Relaxed structures: R-3 BaSnF6(01-12) on R-3c Al2O3(01-12)

2 cells of BaSnF6(01-12) on 3 of Al2O3(01-12), with [01-1-1] along [01-1-1]; the film is strained by +4.8% and −2.7% in the plane and −1.1% along its normal. The learned potential PET-MAD placed the film on the substrate, for up to three pairs of terminations. DFT then relaxed up to 6 Å on each side of the interface, with the rest of the substrate held and the rest of the film rigid, and the same atoms of each slab alone.

The interface (60 Al, 12 Ba, 72 F, 90 O and 12 Sn atoms), relaxed in r2SCAN+rVV10:
246
Lattice="0 5.1145 0 -14.2472 0 0 0 0 50.4" pbc="T T F"
O -11.106 1.017 7.105
O -6.357 1.017 7.105
O -1.608 1.017 7.105
O -10.264 3.575 7.107
O -5.515 3.575 7.107
O -0.766 3.575 7.107
Al -9.633 0.123 7.514
Al -4.884 0.123 7.514
Al -0.135 0.123 7.514
Al -11.737 2.68 7.514
Al -6.988 2.68 7.514
Al -2.239 2.68 7.514
O -13.317 1.597 8.02
O -8.568 1.597 8.02
O -3.819 1.597 8.02
O -12.803 4.154 8.02
O -8.053 4.154 8.02
O -3.304 4.154 8.02
Al -11.89 0.474 8.795
Al -7.141 0.474 8.795
Al -2.392 0.474 8.795
Al -14.229 3.032 8.796
Al -9.48 3.032 8.796
Al -4.731 3.032 8.796
O -11.137 2.291 9.244
O -6.388 2.291 9.244
O -1.639 2.291 9.244
O -10.233 4.849 9.245
O -5.484 4.849 9.245
O -0.735 4.849 9.245
O -12.609 0.562 10.521
O -7.86 0.562 10.521
O -3.111 0.562 10.521
O -13.511 3.118 10.522
O -8.762 3.118 10.522
O -4.013 3.118 10.522
Al -11.872 2.348 10.907
Al -7.122 2.348 10.907
Al -2.373 2.348 10.907
Al -9.499 4.905 10.908
Al -4.75 4.905 10.908
Al -0.001 4.905 10.908
O -10.418 1.233 11.615
O -5.669 1.233 11.615
O -0.92 1.233 11.615
O -10.953 3.791 11.615
O -6.203 3.791 11.615
O -1.454 3.791 11.615
Al -11.873 0.119 12.323
Al -7.124 0.119 12.323
Al -2.374 0.119 12.323
Al -9.498 2.676 12.323
Al -4.749 2.676 12.323
Al 0 2.676 12.323
O -12.6 1.909 12.678
O -7.851 1.909 12.678
O -3.102 1.909 12.678
O -13.52 4.466 12.678
O -8.771 4.466 12.678
O -4.022 4.466 12.678
O -11.145 0.206 14.023
O -6.396 0.206 14.023
O -1.647 0.206 14.023
O -10.225 2.763 14.023
O -5.476 2.763 14.023
O -0.727 2.763 14.023
Al -11.873 1.996 14.379
Al -7.124 1.996 14.379
Al -2.374 1.996 14.379
Al -9.498 4.553 14.379
Al -4.749 4.553 14.379
Al 0 4.553 14.379
O -13.327 0.881 15.087
O -8.578 0.881 15.087
O -3.829 0.881 15.087
O -12.793 3.438 15.087
O -8.044 3.438 15.087
O -3.295 3.438 15.087
Al -9.498 2.323 15.795
Al -4.749 2.323 15.795
Al 0 2.323 15.795
Al -11.873 4.881 15.795
Al -7.124 4.881 15.795
Al -2.374 4.881 15.795
O -11.145 1.556 16.15
O -6.396 1.556 16.15
O -1.647 1.556 16.15
O -10.225 4.114 16.15
O -5.476 4.114 16.15
O -0.727 4.114 16.15
O -13.52 2.411 17.495
O -8.771 2.411 17.495
O -4.022 2.411 17.495
O -12.6 4.968 17.495
O -7.851 4.968 17.495
O -3.102 4.968 17.495
Al -11.873 1.643 17.851
Al -7.124 1.643 17.851
Al -2.374 1.643 17.851
Al -9.498 4.201 17.851
Al -4.749 4.201 17.851
Al 0 4.201 17.851
O -5.669 0.53 18.547
O -10.416 0.536 18.566
O -0.919 0.52 18.552
O -10.952 3.087 18.566
O -6.204 3.089 18.551
O -1.452 3.079 18.562
Al -9.489 1.983 19.278
Al -4.752 1.972 19.262
Al -0.007 1.96 19.27
Al -11.874 4.527 19.269
Al -7.112 4.537 19.27
Al -2.383 4.517 19.259
O -12.599 1.202 19.621
O -7.852 1.215 19.638
O -3.106 1.19 19.617
O -13.516 3.748 19.649
O -8.767 3.773 19.626
O -4.019 3.751 19.64
O -5.469 2.036 20.939
O -0.731 1.98 20.96
O -10.237 2.102 20.994
O -11.121 4.644 20.966
O -6.392 4.612 20.952
O -1.646 4.598 20.961
Al -2.406 1.24 21.312
Al -11.87 1.294 21.308
Al -9.448 3.928 21.329
Al -7.101 1.299 21.362
Al -14.242 3.829 21.367
Al -4.782 3.823 21.369
O -13.275 0.167 22.045
O -3.81 0.13 22.071
O -8.547 0.223 22.062
O -12.746 2.705 22.08
O -3.303 2.656 22.066
O -8.039 2.774 22.06
Al -4.789 1.625 22.732
Al -0.02 1.641 22.741
Al -9.486 1.746 22.698
Al -2.328 4.066 22.678
Al -11.86 4.208 22.712
Al -7.041 4.232 22.779
O -0.74 3.319 23.02
O -6.345 0.805 23.104
O -5.531 3.309 23.095
O -1.648 0.748 23.182
O -10.937 0.759 23.205
O -10.193 3.473 23.154
F -13.687 1.253 24.316
F -8.844 1.483 24.361
F -2.996 4.015 24.391
F -12.228 4.127 24.441
F -7.896 4.102 24.44
F -4.067 1.449 24.484
Sn -9.978 4.844 24.84
Sn -2.248 0.636 25.106
Ba -6.592 1.919 25.597
F -11.056 0.928 26.009
F -0.783 4.802 25.953
F -1.71 2.242 26.086
Ba -13.225 2.654 26.146
F -10.276 3.404 26.151
F -8.684 0.333 26.484
F -3.3 0.307 26.768
F -6.008 4.838 27.042
F -12.916 0.123 27.381
F -7.8 3.117 28.082
F -0.602 3.355 28.26
F -5.133 2.682 28.358
Ba -9.845 1.461 28.605
F -12.115 2.927 28.562
Ba -2.712 1.688 28.923
Sn -6.328 4.178 28.875
Sn -13.375 4.388 29.052
F -7.363 0.692 29.306
F -0.244 0.851 29.499
F -4.818 0.093 29.654
F -11.92 0.275 29.923
F -9.434 4.332 30.269
F -2.311 4.332 30.269
F -13.836 3.608 30.738
F -6.713 3.608 30.738
F -11.329 2.643 31.2
F -4.205 2.643 31.2
F -8.799 2.049 31.567
F -1.676 2.049 31.567
Ba -13.416 1.09 32.07
Ba -6.292 1.09 32.07
Sn -9.853 3.648 32.071
Sn -2.729 3.648 32.071
F -10.907 0.132 32.574
F -3.784 0.132 32.574
F -8.378 4.657 32.94
F -1.254 4.657 32.94
F -12.996 3.692 33.404
F -5.872 3.692 33.404
F -10.274 2.968 33.873
F -3.151 2.968 33.873
F -7.767 2.003 34.335
F -0.644 2.003 34.335
F -12.361 1.409 34.702
F -5.238 1.409 34.702
Ba -9.854 0.45 35.205
Ba -2.731 0.45 35.205
Sn -13.414 3.008 35.206
Sn -6.291 3.008 35.206
F -7.345 4.606 35.709
F -0.222 4.606 35.709
F -11.94 4.017 36.075
F -4.816 4.017 36.075
F -9.434 3.052 36.539
F -2.311 3.052 36.539
F -13.836 2.328 37.007
F -6.713 2.328 37.007
F -11.329 1.363 37.47
F -4.205 1.363 37.47
F -8.794 0.754 37.858
F -1.671 0.754 37.858
Sn -9.85 2.36 38.321
Sn -2.727 2.36 38.321
Ba -13.423 4.945 38.42
Ba -6.299 4.945 38.42
F -10.939 3.942 38.829
F -3.815 3.942 38.829
F -8.4 3.391 39.173
F -1.277 3.391 39.173
F -13.058 2.44 39.844
F -5.935 2.44 39.844
F -10.204 1.694 40.146
F -3.08 1.694 40.146
F -7.731 0.652 40.678
F -0.607 0.652 40.678
F -12.291 0.166 41.038
F -5.168 0.166 41.038
Ba -9.875 4.33 41.363
Ba -2.751 4.33 41.363
Sn -13.43 1.714 41.659
Sn -6.307 1.714 41.659
F -7.675 3.097 42.019
F -0.551 3.097 42.019
F -11.813 2.645 42.33
F -4.69 2.645 42.33
F -13.871 0.805 43.292
F -6.747 0.805 43.292

The strained slab of R-3 BaSnF6(01-12) alone (12 Ba, 72 F and 12 Sn atoms), relaxed in r2SCAN+rVV10:
96
Lattice="0 5.1145 0 -14.2472 0 0 0 0 33.6" pbc="T T F"
F -9.42 0.727 7.169
F -2.292 0.723 7.169
F -11.463 4.02 8.136
F -4.338 4.02 8.136
F -8.494 3.555 8.447
F -1.37 3.554 8.447
Sn -9.848 4.944 8.806
Sn -2.723 4.943 8.806
Ba -13.402 2.329 9.086
Ba -6.277 2.329 9.086
F -10.975 1.384 9.428
F -3.851 1.383 9.427
F -8.422 0.89 9.78
F -1.298 0.888 9.782
F -13.083 4.959 10.274
F -5.959 4.96 10.274
F -10.219 4.216 10.615
F -3.095 4.216 10.615
F -7.751 3.269 11.265
F -0.627 3.268 11.266
F -12.342 2.721 11.602
F -5.218 2.721 11.603
Ba -9.85 1.727 12.016
Ba -2.727 1.727 12.016
Sn -13.426 4.306 12.106
Sn -6.302 4.306 12.106
F -7.347 0.8 12.576
F -0.223 0.8 12.576
F -11.934 0.188 12.92
F -4.81 0.188 12.92
F -9.422 4.352 13.429
F -2.298 4.352 13.429
F -13.824 3.627 13.897
F -6.7 3.627 13.897
F -11.316 2.663 14.36
F -4.193 2.663 14.36
F -8.787 2.068 14.726
F -1.663 2.068 14.726
Ba -13.403 1.11 15.229
Ba -6.28 1.11 15.229
Sn -9.84 3.667 15.23
Sn -2.716 3.667 15.23
F -10.894 0.151 15.733
F -3.771 0.151 15.733
F -8.365 4.677 16.099
F -1.242 4.677 16.099
F -12.983 3.712 16.563
F -5.86 3.712 16.563
F -10.262 2.988 17.032
F -3.138 2.988 17.032
F -7.755 2.023 17.494
F -0.631 2.023 17.494
F -12.349 1.428 17.861
F -5.225 1.428 17.861
Ba -9.841 0.47 18.364
Ba -2.718 0.47 18.364
Sn -13.402 3.027 18.365
Sn -6.278 3.027 18.365
F -7.333 4.626 18.868
F -0.209 4.626 18.868
F -11.927 4.037 19.234
F -4.804 4.037 19.234
F -9.422 3.072 19.698
F -2.298 3.072 19.698
F -13.824 2.348 20.166
F -6.7 2.348 20.166
F -11.316 1.383 20.629
F -4.193 1.383 20.629
F -8.781 0.774 21.017
F -1.658 0.774 21.017
Sn -9.838 2.38 21.48
Sn -2.714 2.38 21.48
Ba -13.41 4.965 21.579
Ba -6.287 4.965 21.579
F -10.926 3.962 21.988
F -3.803 3.962 21.988
F -8.388 3.411 22.332
F -1.264 3.411 22.332
F -13.046 2.46 23.003
F -5.922 2.46 23.003
F -10.191 1.713 23.305
F -3.067 1.713 23.305
F -7.718 0.672 23.837
F -0.595 0.672 23.837
F -12.278 0.185 24.197
F -5.155 0.185 24.197
Ba -9.862 4.35 24.522
Ba -2.739 4.35 24.522
Sn -13.418 1.734 24.818
Sn -6.294 1.734 24.818
F -7.662 3.117 25.178
F -0.538 3.117 25.178
F -11.801 2.665 25.489
F -4.677 2.665 25.489
F -13.858 0.825 26.451
F -6.735 0.825 26.451
